Relaxed surfaces of Ba3In2O6 (I4/mmm)

Miller indices refer to the conventional cell with roughly a = 4.2 Å, c = 21.8 Å. A slab's termination, or an adsorbate's site, needn't be the most stable one. Unless it was free, the lattice is the bulk crystal's, which may come from another functional.

A (001) slab with CO added as an adsorbate (12 Ba, 1 C, 8 In and 25 O atoms), relaxed in r2SCAN with the first 24 atoms held:
46
Lattice="8.4048 0 0 0 8.4048 0 0 0 24.3907" pbc="T T F"
O 0 0 6.666
O 4.202 0 6.666
O 0 4.202 6.666
O 4.202 4.202 6.666
Ba 2.101 2.101 6.989
Ba 6.304 2.101 6.989
Ba 2.101 6.304 6.989
Ba 6.304 6.304 6.989
In 0 0 8.72
In 4.202 0 8.72
In 0 4.202 8.72
In 4.202 4.202 8.72
O 2.101 0 9.12
O 6.304 0 9.12
O 0 2.101 9.12
O 4.202 2.101 9.12
O 2.101 4.202 9.12
O 6.304 4.202 9.12
O 0 6.304 9.12
O 4.202 6.304 9.12
Ba 2.101 2.101 10.945
Ba 6.304 2.101 10.945
Ba 2.101 6.304 10.945
Ba 6.304 6.304 10.945
O 2.105 4.226 12.649
O 4.199 2.083 12.657
O 8.403 6.303 12.71
O 6.29 8.384 12.662
O 8.399 2.093 12.771
O 6.289 4.202 12.816
O 2.123 0.018 12.889
O 4.215 6.323 13.034
In 4.226 0.024 13.094
In 0.016 4.203 13.105
In 4.188 4.161 13.195
In 8.403 8.386 13.176
Ba 6.486 2.2 14.948
Ba 2.11 2.048 14.995
Ba 6.39 6.351 14.976
Ba 2.057 5.998 15.057
O 8.085 0.014 15.196
O 4.535 0.436 15.237
O 3.905 3.971 15.21
O 0.027 4.205 15.178
C 3.701 8.146 16.066
O 4.209 7.118 16.568

A (001) slab with CO added as an adsorbate (12 Ba, 1 C, 8 In and 25 O atoms), relaxed in r2SCAN with the first 24 atoms held:
46
Lattice="8.4048 0 0 0 8.4048 0 0 0 24.3907" pbc="T T F"
O 0 0 6.666
O 4.202 0 6.666
O 0 4.202 6.666
O 4.202 4.202 6.666
Ba 2.101 2.101 6.989
Ba 6.304 2.101 6.989
Ba 2.101 6.304 6.989
Ba 6.304 6.304 6.989
In 0 0 8.72
In 4.202 0 8.72
In 0 4.202 8.72
In 4.202 4.202 8.72
O 2.101 0 9.12
O 6.304 0 9.12
O 0 2.101 9.12
O 4.202 2.101 9.12
O 2.101 4.202 9.12
O 6.304 4.202 9.12
O 0 6.304 9.12
O 4.202 6.304 9.12
Ba 2.101 2.101 10.945
Ba 6.304 2.101 10.945
Ba 2.101 6.304 10.945
Ba 6.304 6.304 10.945
O 4.185 2.106 12.634
O 0.022 6.319 12.644
O 6.317 0.005 12.67
O 2.094 4.195 12.731
O 6.314 4.208 12.75
O 4.199 6.316 12.834
O 2.083 8.393 12.916
O 8.392 2.076 13.009
In 4.201 4.189 13.106
In 8.379 8.376 13.093
In 4.231 0.022 13.181
In 0.007 4.214 13.192
Ba 6.305 2.107 15.024
Ba 2.367 2.174 15.033
Ba 6.191 6.126 14.955
Ba 2.027 6.273 14.95
O 4.37 0.298 15.202
O 4.235 4.143 15.178
O 8.381 4.582 15.202
O 8.01 8.019 15.237
C 0.521 0.225 16.045
O 0.117 1.287 16.573

A (001) slab with CO added as an adsorbate (12 Ba, 1 C, 8 In and 25 O atoms), relaxed in r2SCAN with the first 24 atoms held:
46
Lattice="8.4048 0 0 0 8.4048 0 0 0 24.3907" pbc="T T F"
O 0 0 6.666
O 4.202 0 6.666
O 0 4.202 6.666
O 4.202 4.202 6.666
Ba 2.101 2.101 6.989
Ba 6.304 2.101 6.989
Ba 2.101 6.304 6.989
Ba 6.304 6.304 6.989
In 0 0 8.72
In 4.202 0 8.72
In 0 4.202 8.72
In 4.202 4.202 8.72
O 2.101 0 9.12
O 6.304 0 9.12
O 0 2.101 9.12
O 4.202 2.101 9.12
O 2.101 4.202 9.12
O 6.304 4.202 9.12
O 0 6.304 9.12
O 4.202 6.304 9.12
Ba 2.101 2.101 10.945
Ba 6.304 2.101 10.945
Ba 2.101 6.304 10.945
Ba 6.304 6.304 10.945
O 2.106 0.006 12.725
O 4.205 2.101 12.737
O 6.305 4.205 12.706
O 8.402 6.305 12.721
O 6.3 0 12.828
O 0.002 2.098 12.799
O 2.102 4.195 12.814
O 4.205 6.306 12.822
In 8.399 4.199 13.148
In 4.198 4.198 13.167
In 4.196 8.401 13.17
In 8.4 8.396 13.166
Ba 2.08 2.017 14.897
Ba 6.23 2.144 14.915
Ba 6.317 6.177 14.911
Ba 1.992 6.319 14.942
O 4.141 0.199 15.23
O 4.439 4.149 15.209
O 8.317 4.346 15.2
O 0.218 8.362 15.211
C 3.705 7.531 17.261
O 4.438 8.023 17.979

A (001) slab (12 Ba, 8 In and 24 O atoms), relaxed in r2SCAN with the first 24 atoms held:
44
Lattice="8.4048 0 0 0 8.4048 0 0 0 24.3907" pbc="T T F"
O 0 0 6.666
O 4.202 0 6.666
O 0 4.202 6.666
O 4.202 4.202 6.666
Ba 2.101 2.101 6.989
Ba 6.304 2.101 6.989
Ba 2.101 6.304 6.989
Ba 6.304 6.304 6.989
In 0 0 8.72
In 4.202 0 8.72
In 0 4.202 8.72
In 4.202 4.202 8.72
O 2.101 0 9.12
O 6.304 0 9.12
O 0 2.101 9.12
O 4.202 2.101 9.12
O 2.101 4.202 9.12
O 6.304 4.202 9.12
O 0 6.304 9.12
O 4.202 6.304 9.12
Ba 2.101 2.101 10.945
Ba 6.304 2.101 10.945
Ba 2.101 6.304 10.945
Ba 6.304 6.304 10.945
O 4.203 2.104 12.698
O 0.001 6.306 12.691
O 2.101 0.004 12.772
O 6.303 0 12.761
O 2.101 4.202 12.77
O 6.305 4.205 12.767
O 4.197 6.306 12.848
O 8.403 2.103 12.855
In 0 0.003 13.167
In 4.204 0 13.168
In 0 4.203 13.168
In 4.205 4.206 13.169
Ba 2.213 2.107 14.898
Ba 6.193 2.095 14.905
Ba 1.997 6.3 14.9
Ba 6.422 6.309 14.906
O 4.215 0.245 15.213
O 4.195 3.968 15.215
O 0.007 4.456 15.213
O 8.394 8.17 15.213
